Relaxed surfaces of Rb3CuSe2 (R-3c)

Miller indices refer to the conventional cell with roughly a = 9.4 Å, c = 18.3 Å. A slab's termination, or an adsorbate's site, needn't be the most stable one. Unless it was free, the lattice is the bulk crystal's, which may come from another functional.

A (0001) slab (12 Cu, 36 Rb and 24 Se atoms), relaxed in r2SCAN+rVV10 with the first 14 atoms held:
72
Lattice="9.2662 0 0 0 16.0495 0 0 0 33.8883" pbc="T T F"
Cu 4.633 2.675 15.445
Cu 0 10.7 15.445
Se 0 5.35 16.203
Se 4.633 13.375 16.203
Rb 6.637 0 16.944
Rb 1.315 2.277 16.944
Rb 5.948 5.748 16.944
Rb 2.004 8.025 16.944
Rb 5.948 10.302 16.944
Rb 1.315 13.772 16.944
Se 4.633 2.675 17.685
Se 0 10.7 17.685
Cu 0 5.35 18.443
Cu 4.633 13.375 18.443
Rb 3.425 6.745 8.383
Rb 8.055 7.482 8.559
Rb 4.099 11.243 8.608
Se 6.192 4.478 8.677
Se 1.147 9.883 8.79
Cu 7.987 4.617 10.035
Rb 5.991 1.498 10.133
Se 5.355 8.672 10.339
Se 8.745 15.505 10.263
Rb 7.614 11.104 10.458
Rb 1.52 12.858 10.713
Cu 6.841 14.467 10.921
Rb 1.589 2.204 10.978
Se 4.88 13.45 11.342
Se 0.291 5.269 11.525
Rb 1.901 8.39 11.549
Rb 5.538 5.508 11.778
Cu 5.063 8.546 12.54
Cu 8.934 15.762 12.488
Se 4.53 2.609 13.193
Se 0.228 10.796 13.236
Rb 8.087 7.714 13.84
Rb 3.576 11.255 13.78
Rb 3.44 15.538 13.787
Rb 7.909 3.042 13.856
Rb 7.293 13.275 14.038
Rb 2.535 5.191 14.082
Se 0.061 0.031 14.67
Se 4.622 7.974 14.658
Se 4.622 8.075 19.231
Se 0.061 16.018 19.218
Rb 2.535 10.858 19.807
Rb 7.293 2.774 19.85
Rb 8.087 8.336 20.049
Rb 7.909 13.007 20.032
Rb 3.44 0.512 20.102
Rb 3.576 4.795 20.109
Se 0.228 5.253 20.652
Se 4.53 13.441 20.695
Cu 5.063 7.503 21.348
Cu 8.934 0.287 21.401
Rb 5.538 10.542 22.111
Rb 1.901 7.659 22.339
Se 0.291 10.78 22.364
Se 4.88 2.6 22.546
Rb 1.589 13.846 22.91
Cu 6.841 1.582 22.967
Rb 1.52 3.192 23.175
Rb 7.614 4.946 23.43
Se 5.355 7.378 23.549
Se 8.745 0.544 23.625
Rb 5.991 14.552 23.756
Cu 7.987 11.432 23.854
Se 1.147 6.167 25.098
Se 6.192 11.571 25.211
Rb 4.099 4.807 25.28
Rb 8.055 8.568 25.329
Rb 3.425 9.304 25.505
